Relaxed structures: I4/mmm Sr2ZnN2(110) on P-3m1 CaZn2P2(0001)

2 cells of Sr2ZnN2(110) on 5 of CaZn2P2(0001), with [1-11] along [1-100]; the film is strained by +3.9% and −3.8% in the plane and +0.1% along its normal. The learned potential PET-MAD placed the film on the substrate, for up to three pairs of terminations. DFT then relaxed up to 6 Å on each side of the interface, with the rest of the substrate held and the rest of the film rigid, and the same atoms of each slab alone.

The interface (20 Ca, 36 N, 40 P, 36 Sr and 58 Zn atoms), relaxed in r2SCAN+rVV10:
190
Lattice="0 6.9347 0 -10.0093 -3.4673 0 0 0 64" pbc="T T F"
Zn -8.009 -2.311 7.508
Zn -6.007 1.157 7.508
Zn -2.003 1.157 7.508
Zn -4.005 4.624 7.508
Zn -0.002 4.624 7.508
P -6.008 -1.156 7.864
P -8.01 2.312 7.864
P -4.006 2.311 7.864
P -0.003 2.312 7.864
P -2.005 5.779 7.864
Ca -8.008 0 9.776
Ca -4.005 0 9.776
Ca -0.001 0 9.776
Ca -6.006 3.467 9.776
Ca -2.003 3.467 9.776
P -8.008 -2.312 11.547
P -6.006 1.155 11.547
P -2.002 1.155 11.547
P -4.004 4.622 11.547
P 0 4.622 11.547
Zn -6.006 -1.156 12.243
Zn -8.007 2.312 12.243
Zn -4.004 2.312 12.243
Zn 0 2.312 12.243
Zn -2.002 5.779 12.243
Zn -8.007 -2.311 14.051
Zn -6.006 1.156 14.051
Zn -2.002 1.156 14.051
Zn -4.004 4.623 14.051
Zn 0 4.623 14.051
P -6.006 -1.156 14.756
P -8.007 2.312 14.756
P -4.004 2.312 14.756
P 0 2.312 14.756
P -2.002 5.779 14.756
Ca -8.007 0 16.542
Ca -4.004 0 16.542
Ca 0 0 16.542
Ca -6.006 3.467 16.542
Ca -2.002 3.467 16.542
P -8.007 -2.311 18.329
P -6.006 1.156 18.329
P -2.002 1.156 18.329
P -4.004 4.623 18.329
P 0 4.623 18.329
Zn -6.006 -1.156 19.034
Zn -8.007 2.312 19.034
Zn -4.004 2.312 19.034
Zn 0 2.312 19.034
Zn -2.002 5.779 19.034
Zn -8.007 -2.311 20.841
Zn -6.006 1.156 20.841
Zn -2.002 1.156 20.841
Zn -4.004 4.623 20.841
Zn 0 4.623 20.841
P -6.006 -1.156 21.546
P -8.007 2.312 21.546
P -4.004 2.312 21.546
P 0 2.312 21.546
P -2.002 5.779 21.546
Ca -8.007 0 23.332
Ca -4.004 0 23.332
Ca 0 0 23.332
Ca -6.006 3.467 23.332
Ca -2.002 3.467 23.332
P -8.007 -2.311 25.119
P -6.006 1.156 25.119
P -2.002 1.156 25.119
P -4.004 4.623 25.119
P 0 4.623 25.119
Zn -6.006 -1.156 25.824
Zn -8.007 2.312 25.824
Zn -4.004 2.312 25.824
Zn 0 2.312 25.824
Zn -2.002 5.779 25.824
Zn -8.007 -2.311 27.631
Zn -6.006 1.156 27.631
Zn -2.002 1.156 27.631
Zn -4.004 4.623 27.631
Zn 0 4.623 27.631
P -6 -1.15 28.33
P -8.023 2.326 28.312
P -3.986 2.304 28.336
P -0.014 2.312 28.331
P -1.993 5.761 28.348
Ca -8.076 0.067 30.031
Ca -6 3.405 30.032
Ca -3.908 -0.006 30.134
Ca -0.038 0.037 30.169
Ca -1.972 3.399 30.257
P -7.977 -2.213 31.757
P -6.093 1.141 31.864
P -4.087 4.429 31.916
P -0.005 4.789 32.012
Zn -5.967 -1.165 32.052
P -1.949 1.029 32.145
Zn -4.06 1.919 32.745
Zn -7.889 2.595 32.726
Zn -2.24 5.61 32.774
Zn -9.223 -0.624 32.921
Sr -1.747 2.746 34.735
Zn -8.319 -2.175 34.825
Zn -3.331 0.01 34.829
N -7.637 3.03 34.811
Sr -5.067 4.008 34.824
N -9.078 -0.494 34.93
Sr -6.625 0.776 34.883
N -4.13 1.704 34.868
N -2.586 5.261 34.917
Sr -0.04 5.625 34.94
Sr -9.181 -0.069 37.538
N -6.584 0.604 37.536
Zn -0.865 0.674 37.498
Sr -4.166 1.743 37.516
N -1.598 2.364 37.491
Sr -7.536 3.036 37.538
N -5.141 4.18 37.506
Sr -2.548 4.836 37.534
N -0.113 5.922 37.547
Zn -5.861 -1.076 37.553
Zn -8.362 -1.948 40.23
N -9.081 -0.249 40.23
Zn -3.357 -0.214 40.23
Sr -6.677 0.845 40.229
N -4.077 1.485 40.23
Sr -1.672 2.578 40.229
N -7.637 3.291 40.229
Sr -5.04 3.928 40.23
N -2.633 5.024 40.229
Sr -0.035 5.662 40.23
Zn -5.859 -1.081 42.949
Sr -9.179 -0.022 42.948
N -6.579 0.618 42.949
Zn -0.855 0.653 42.949
Sr -4.175 1.711 42.948
N -1.574 2.352 42.949
Sr -7.542 3.062 42.949
N -5.135 4.158 42.948
Sr -2.537 4.795 42.949
N -0.13 5.891 42.948
Zn -8.362 -1.948 45.668
N -9.081 -0.249 45.667
Zn -3.357 -0.214 45.668
Sr -6.677 0.845 45.667
N -4.077 1.485 45.667
Sr -1.672 2.578 45.667
N -7.637 3.291 45.667
Sr -5.04 3.928 45.667
N -2.633 5.024 45.667
Sr -0.035 5.662 45.667
Zn -5.859 -1.081 48.386
Sr -9.179 -0.022 48.385
N -6.579 0.618 48.386
Zn -0.855 0.653 48.386
Sr -4.175 1.711 48.385
N -1.574 2.352 48.386
Sr -7.542 3.062 48.386
N -5.135 4.158 48.386
Sr -2.537 4.795 48.386
N -0.13 5.891 48.386
Zn -8.362 -1.948 51.105
N -9.081 -0.249 51.105
Zn -3.357 -0.214 51.105
Sr -6.677 0.845 51.104
N -4.077 1.485 51.105
Sr -1.672 2.578 51.104
N -7.637 3.291 51.105
Sr -5.04 3.928 51.105
N -2.633 5.024 51.105
Sr -0.035 5.662 51.105
Zn -5.859 -1.078 53.839
Sr -9.183 -0.032 53.795
N -6.605 0.602 53.837
Zn -0.855 0.656 53.839
Sr -4.179 1.702 53.795
N -1.6 2.336 53.837
Sr -7.542 3.081 53.795
N -5.117 4.176 53.836
Sr -2.537 4.815 53.795
N -0.112 5.91 53.836
N -9.106 -0.269 56.425
N -4.102 1.465 56.425
N -7.621 3.31 56.425
N -2.617 5.044 56.425
Zn -8.361 -1.944 56.519
Zn -3.357 -0.211 56.519
Sr -6.716 0.903 56.475
Sr -10.008 2.145 56.478
Sr -1.711 2.637 56.475
Sr -5.003 3.879 56.478

The strained slab of I4/mmm Sr2ZnN2(110) alone (36 N, 36 Sr and 18 Zn atoms), relaxed in r2SCAN+rVV10:
90
Lattice="0 6.9347 0 -10.0093 -3.4673 0 0 0 35.84" pbc="T T F"
Zn -8.354 -1.951 7.077
Zn -3.349 -0.218 7.077
Sr -6.705 0.897 7.107
Sr -10.001 2.136 7.105
Sr -1.702 2.631 7.107
Sr -4.997 3.87 7.106
N -9.097 -0.268 7.167
N -4.092 1.465 7.168
N -7.611 3.302 7.167
N -2.606 5.035 7.167
Zn -5.851 -1.084 9.749
Zn -0.847 0.65 9.749
Sr -9.169 -0.042 9.789
N -6.587 0.602 9.758
Sr -4.164 1.691 9.789
N -1.583 2.336 9.758
Sr -7.539 3.078 9.789
N -5.116 4.166 9.757
Sr -2.534 4.812 9.789
N -0.111 5.899 9.757
Zn -8.354 -1.953 12.484
N -9.074 -0.255 12.484
Zn -3.349 -0.22 12.484
Sr -6.67 0.839 12.483
N -4.069 1.479 12.484
Sr -1.665 2.572 12.483
N -7.63 3.285 12.484
Sr -5.032 3.923 12.484
N -2.625 5.019 12.484
Sr -0.028 5.656 12.484
Zn -5.852 -1.086 15.203
Sr -9.172 -0.028 15.202
N -6.571 0.612 15.203
Zn -0.847 0.647 15.203
Sr -4.167 1.706 15.202
N -1.567 2.346 15.203
Sr -7.535 3.056 15.203
N -5.128 4.152 15.203
Sr -2.53 4.789 15.203
N -0.123 5.886 15.203
Zn -8.354 -1.953 17.922
N -9.074 -0.255 17.922
Zn -3.349 -0.22 17.922
Sr -6.67 0.839 17.921
N -4.069 1.479 17.922
Sr -1.665 2.572 17.921
N -7.63 3.285 17.922
Sr -5.032 3.923 17.922
N -2.625 5.019 17.922
Sr -0.028 5.656 17.922
Zn -5.852 -1.086 20.641
Sr -9.172 -0.028 20.64
N -6.571 0.612 20.641
Zn -0.847 0.647 20.641
Sr -4.167 1.706 20.64
N -1.567 2.346 20.641
Sr -7.535 3.056 20.641
N -5.128 4.152 20.64
Sr -2.53 4.789 20.641
N -0.123 5.886 20.64
Zn -8.354 -1.953 23.36
N -9.074 -0.255 23.36
Zn -3.349 -0.22 23.36
Sr -6.67 0.839 23.359
N -4.069 1.479 23.36
Sr -1.665 2.572 23.359
N -7.63 3.285 23.359
Sr -5.032 3.923 23.36
N -2.625 5.019 23.359
Sr -0.028 5.656 23.36
Sr -9.176 -0.038 26.05
Sr -4.171 1.696 26.05
Sr -7.534 3.076 26.049
Sr -2.53 4.809 26.049
Zn -5.852 -1.083 26.094
N -6.597 0.596 26.092
Zn -0.847 0.65 26.094
N -1.593 2.33 26.092
N -5.109 4.17 26.091
N -0.105 5.904 26.091
N -9.099 -0.275 28.68
Sr -6.708 0.898 28.729
N -4.094 1.459 28.68
Sr -10 2.139 28.733
Sr -1.704 2.631 28.729
N -7.614 3.304 28.679
Sr -4.996 3.873 28.733
N -2.609 5.038 28.679
Zn -8.354 -1.95 28.773
Zn -3.349 -0.217 28.773
